Relaxed crystal structures

La3Si3Sb (P4/mmm), relaxed in r2SCAN:
{"group": "P4/mmm", "cell": {"a": 4.45, "c": 10.495}, "sites": [["La", "1a", 0, 0, 0], ["La", "2h", 0.5, 0.5, 0.3071], ["Si", "1b", 0, 0, 0.5], ["Si", "2g", 0, 0, 0.2862], ["Sb", "1c", 0.5, 0.5, 0]]}

La3Si3Sb (Cmcm), relaxed in r2SCAN:
{"group": "Cmcm", "cell": {"a": 4.639, "b": 38.599, "c": 4.239}, "sites": [["La", "4c", 0, 0.4566, 0.25], ["La", "4c", 0, 0.6277, 0.25], ["La", "4c", 0, 0.7936, 0.25], ["Si", "4c", 0, 0.0139, 0.25], ["Si", "4c", 0, 0.0756, 0.25], ["Si", "4c", 0, 0.8909, 0.25], ["Sb", "4c", 0, 0.7097, 0.25]]}

La3Si3Sb (C2/m), relaxed in r2SCAN:
{"group": "C2/m", "cell": {"a": 14.811, "b": 8.636, "c": 12.557, "beta": 101.42}, "sites": [["La", "4i", 0.2485, 0, -0.0063], ["La", "4g", 0, 0.2524, 0], ["La", "4i", 0.3057, 0, 0.3404], ["La", "4i", 0.8059, 0, 0.3373], ["La", "8j", 0.055, 0.2504, 0.3351], ["Si", "4i", 0.4377, 0, 0.1584], ["Si", "4i", 0.1157, 0, 0.168], ["Si", "8j", 0.3596, 0.2396, 0.174], ["Si", "8j", 0.1957, 0.2398, 0.1626], ["Sb", "2c", 0, 0, 0.5], ["Sb", "2d", 0, 0.5, 0.5], ["Sb", "4f", 0.25, 0.25, 0.5]]}

La3Si3Sb (Cmcm), relaxed in r2SCAN:
{"group": "Cmcm", "cell": {"a": 4.422, "b": 11.182, "c": 14.753}, "sites": [["La", "8f", 0, 0.3218, 0.0968], ["La", "4c", 0, 0.0329, 0.25], ["Si", "8f", 0, 0.62, 0.1179], ["Si", "4c", 0, 0.7484, 0.25], ["Sb", "4a", 0, 0, 0]]}

La3Si3Sb (C2/m), relaxed in r2SCAN:
{"group": "C2/m", "cell": {"a": 17.033, "b": 4.306, "c": 11.009, "beta": 107.11}, "sites": [["La", "4i", 0.0903, 0, 0.1794], ["La", "4i", 0.8449, 0, 0.144], ["La", "4i", 0.6323, 0, 0.529], ["Si", "4i", 0.4449, 0, 0.0485], ["Si", "4i", 0.4751, 0, 0.2759], ["Si", "4i", 0.9961, 0, 0.3858], ["Sb", "4i", 0.7303, 0, 0.3193]]}

La3Si3Sb (Cmcm), relaxed in r2SCAN:
{"group": "Cmcm", "cell": {"a": 4.341, "b": 38.426, "c": 4.576}, "sites": [["La", "4c", 0, 0.4548, 0.25], ["La", "4c", 0, 0.8725, 0.25], ["La", "4c", 0, 0.7061, 0.25], ["Si", "4c", 0, 0.0131, 0.25], ["Si", "4c", 0, 0.0744, 0.25], ["Si", "4c", 0, 0.608, 0.25], ["Sb", "4c", 0, 0.7905, 0.25]]}

La3Si3Sb (Cmcm), relaxed in r2SCAN:
{"group": "Cmcm", "cell": {"a": 4.373, "b": 190.331, "c": 4.542}, "sites": [["La", "4c", 0, 0.4909, 0.25], ["La", "4c", 0, 0.0555, 0.25], ["La", "4c", 0, 0.9263, 0.25], ["La", "4c", 0, 0.6202, 0.25], ["La", "4c", 0, 0.3616, 0.25], ["La", "4c", 0, 0.9739, 0.25], ["La", "4c", 0, 0.5385, 0.25], ["La", "4c", 0, 0.4092, 0.25], ["La", "4c", 0, 0.1032, 0.25], ["La", "4c", 0, 0.8449, 0.25], ["La", "4c", 0, 0.672, 0.25], ["La", "4c", 0, 0.8106, 0.25], ["La", "4c", 0, 0.7066, 0.25], ["La", "4c", 0, 0.776, 0.25], ["La", "4c", 0, 0.7413, 0.25], ["Si", "4c", 0, 0.0027, 0.25], ["Si", "4c", 0, 0.5673, 0.25], ["Si", "4c", 0, 0.4381, 0.25], ["Si", "4c", 0, 0.132, 0.25], ["Si", "4c", 0, 0.8734, 0.25], ["Si", "4c", 0, 0.015, 0.25], ["Si", "4c", 0, 0.5797, 0.25], ["Si", "4c", 0, 0.4504, 0.25], ["Si", "4c", 0, 0.1443, 0.25], ["Si", "4c", 0, 0.8858, 0.25], ["Si", "4c", 0, 0.5216, 0.25], ["Si", "4c", 0, 0.0862, 0.25], ["Si", "4c", 0, 0.9569, 0.25], ["Si", "4c", 0, 0.651, 0.25], ["Si", "4c", 0, 0.3923, 0.25], ["Sb", "4c", 0, 0.8282, 0.25], ["Sb", "4c", 0, 0.6889, 0.25], ["Sb", "4c", 0, 0.7935, 0.25], ["Sb", "4c", 0, 0.7239, 0.25], ["Sb", "4c", 0, 0.7587, 0.25]]}

La3Si3Sb (P2/m), relaxed in r2SCAN:
{"group": "P2/m", "cell": {"a": 7.402, "b": 8.576, "c": 12.644, "beta": 101.2}, "sites": [["La", "1a", 0, 0, 0], ["La", "1b", 0, 0.5, 0], ["La", "2j", 0.5, 0.2473, 0], ["La", "2m", 0.1138, 0, 0.3396], ["La", "2n", 0.1135, 0.5, 0.3386], ["La", "4o", 0.6112, 0.2507, 0.3354], ["Si", "4o", 0.2239, 0.2478, 0.1768], ["Si", "4o", 0.8907, 0.2504, 0.1627], ["Si", "2m", 0.3713, 0, 0.1591], ["Si", "2n", 0.742, 0.5, 0.1709], ["Sb", "2k", 0, 0.2506, 0.5], ["Sb", "1g", 0.5, 0, 0.5], ["Sb", "1h", 0.5, 0.5, 0.5]]}

La3Si3Sb (Immm), relaxed in r2SCAN:
{"group": "Immm", "cell": {"a": 4.321, "b": 8.245, "c": 22.243}, "sites": [["La", "2a", 0, 0, 0], ["La", "2d", 0.5, 0, 0.5], ["La", "8l", 0, 0.2431, 0.1614], ["Si", "4j", 0.5, 0, 0.1065], ["Si", "8l", 0, 0.7518, 0.5539], ["Sb", "4i", 0, 0, 0.2786]]}

LaSb (I41md), relaxed in r2SCAN:
{"group": "I4_1md", "cell": {"a": 4.263, "c": 15.656}, "sites": [["La", "4a", 0, 0, 0], ["Sb", "4a", 0, 0, 0.413]]}

La3Si3Sb (P2/m), relaxed in r2SCAN:
{"group": "P2/m", "cell": {"a": 8.213, "b": 4.334, "c": 55.554, "beta": 95.28}, "sites": [["La", "1a", 0, 0, 0], ["La", "1d", 0.5, 0, 0], ["La", "2m", 0.2901, 0, 0.0645], ["La", "2m", 0.7901, 0, 0.0645], ["La", "2m", 0.0803, 0, 0.129], ["La", "2m", 0.5802, 0, 0.1291], ["La", "2m", 0.3695, 0, 0.1936], ["La", "2m", 0.8715, 0, 0.1934], ["La", "2m", 0.1604, 0, 0.2577], ["La", "2m", 0.6599, 0, 0.258], ["La", "2m", 0.4494, 0, 0.3237], ["La", "2m", 0.9426, 0, 0.3214], ["La", "2n", 0.4161, 0.5, 0.3959], ["La", "2m", 0.9041, 0, 0.3947], ["La", "2n", 0.8051, 0.5, 0.4653], ["La", "2m", 0.3018, 0, 0.465], ["Si", "2n", 0.0268, 0.5, 0.0432], ["Si", "2n", 0.265, 0.5, 0.0216], ["Si", "2n", 0.7619, 0.5, 0.0216], ["Si", "2n", 0.5533, 0.5, 0.0859], ["Si", "2n", 0.8183, 0.5, 0.1074], ["Si", "2n", 0.3153, 0.5, 0.1075], ["Si", "2n", 0.845, 0.5, 0.1506], ["Si", "2n", 0.3422, 0.5, 0.1506], ["Si", "2n", 0.6071, 0.5, 0.1724], ["Si", "2n", 0.1344, 0.5, 0.2149], ["Si", "2n", 0.3998, 0.5, 0.2365], ["Si", "2n", 0.8937, 0.5, 0.236], ["Si", "2n", 0.4245, 0.5, 0.28], ["Si", "2n", 0.9227, 0.5, 0.2793], ["Si", "2n", 0.1855, 0.5, 0.3012], ["Sb", "2n", 0.7109, 0.5, 0.3538], ["Sb", "2m", 0.2127, 0, 0.3642], ["Sb", "2m", 0.6092, 0, 0.4304], ["Sb", "2n", 0.104, 0.5, 0.4295], ["Sb", "1c", 0, 0, 0.5], ["Sb", "1h", 0.5, 0.5, 0.5]]}

La3Si3Sb (P-1), relaxed in r2SCAN:
{"group": "P-1", "cell": {"a": 6.235, "b": 6.234, "c": 40.322, "alpha": 92.14, "beta": 87.79, "gamma": 89.04}, "sites": [["La", "2i", 0.8633, 0.8851, 0.0438], ["La", "2i", 0.3648, 0.3863, 0.0429], ["La", "2i", 0.0936, 0.6577, 0.1285], ["La", "2i", 0.5933, 0.1581, 0.1285], ["La", "2i", 0.32, 0.9321, 0.2146], ["La", "2i", 0.8245, 0.4274, 0.2146], ["La", "2i", 0.0516, 0.1999, 0.2963], ["La", "2i", 0.5514, 0.7, 0.297], ["La", "2i", 0.0308, 0.7202, 0.3789], ["La", "2i", 0.5307, 0.2202, 0.3788], ["La", "2i", 0.0102, 0.2401, 0.4598], ["La", "2i", 0.5102, 0.7401, 0.4599], ["Si", "2i", 0.3672, 0.8822, 0.0131], ["Si", "2i", 0.8756, 0.3738, 0.0131], ["Si", "2i", 0.3534, 0.8958, 0.0716], ["Si", "2i", 0.8601, 0.3892, 0.0716], ["Si", "2i", 0.1015, 0.1517, 0.1002], ["Si", "2i", 0.5869, 0.6659, 0.1575], ["Si", "2i", 0.8235, 0.9166, 0.1857], ["Si", "2i", 0.3358, 0.4289, 0.1856], ["Si", "2i", 0.8124, 0.9349, 0.2444], ["Si", "2i", 0.3172, 0.4395, 0.2443], ["Si", "2i", 0.0571, 0.6946, 0.2745], ["Si", "2i", 0.5572, 0.1945, 0.2745], ["Sb", "2i", 0.0315, 0.2194, 0.3757], ["Sb", "2i", 0.5314, 0.7195, 0.3763], ["Sb", "2i", 0.0106, 0.7398, 0.4584], ["Sb", "2i", 0.5105, 0.2397, 0.4583]]}

La2Si3 (Fmmm), relaxed in r2SCAN:
{"group": "Fmmm", "cell": {"a": 14.356, "b": 8.472, "c": 8.337}, "sites": [["La", "8i", 0, 0, 0.2546], ["La", "8f", 0.25, 0.25, 0.25], ["Si", "8g", 0.1653, 0, 0], ["Si", "16o", 0.0831, 0.2425, 0]]}

La3Si3Sb (C2/m), relaxed in r2SCAN:
{"group": "C2/m", "cell": {"a": 14.823, "b": 8.688, "c": 24.941, "beta": 101.39}, "sites": [["La", "4i", 0.2494, 0, -0.0023], ["La", "4g", 0, 0.2502, 0], ["La", "4i", 0.3057, 0, 0.1695], ["La", "4i", 0.8038, 0, 0.1637], ["La", "8j", 0.0542, 0.2489, 0.1656], ["La", "4i", 0.3603, 0, 0.3353], ["La", "4i", 0.8603, 0, 0.3378], ["La", "8j", 0.1099, 0.248, 0.3339], ["La", "4i", 0.2501, 0, 0.5011], ["La", "4h", 0, 0.251, 0.5], ["Si", "4i", 0.4402, 0, 0.0832], ["Si", "4i", 0.1147, 0, 0.0831], ["Si", "8j", 0.359, 0.2373, 0.084], ["Si", "8j", 0.196, 0.2376, 0.0833], ["Si", "4i", 0.9926, 0, 0.2467], ["Si", "4i", 0.6707, 0, 0.2506], ["Si", "8j", 0.9144, 0.2381, 0.2537], ["Si", "8j", 0.7511, 0.2374, 0.2493], ["Sb", "4i", 0.0574, 0, 0.4186], ["Sb", "4i", 0.554, 0, 0.4139], ["Sb", "8j", 0.3043, 0.2449, 0.4183]]}

La3Si3Sb (C2/m), relaxed in r2SCAN:
{"group": "C2/m", "cell": {"a": 63.171, "b": 4.418, "c": 8.195, "beta": 93.78}, "sites": [["La", "2a", 0, 0, 0], ["La", "2d", 0, 0.5, 0.5], ["La", "4i", 0.0604, 0, 0.3829], ["La", "4i", 0.12, 0, 0.8137], ["La", "4i", 0.1226, 0, 0.3268], ["La", "4i", 0.1769, 0, 0.0873], ["La", "4i", 0.1775, 0, 0.5884], ["La", "4i", 0.231, 0, 0.3658], ["La", "4i", 0.2308, 0, 0.8633], ["La", "4i", 0.4391, 0, 0.128], ["Si", "4i", 0.0874, 0, 0.0673], ["Si", "4i", 0.2838, 0, 0.3922], ["Si", "4i", 0.2829, 0, 0.8926], ["Si", "4i", 0.3046, 0, 0.1499], ["Si", "4i", 0.3042, 0, 0.6567], ["Si", "4i", 0.3416, 0, 0.6614], ["Si", "4i", 0.3424, 0, 0.1854], ["Si", "4i", 0.3589, 0, 0.9301], ["Si", "4i", 0.3953, 0, 0.9257], ["Sb", "4i", 0.0303, 0, 0.6883], ["Sb", "4i", 0.4057, 0, 0.441], ["Sb", "4i", 0.4692, 0, 0.8121]]}
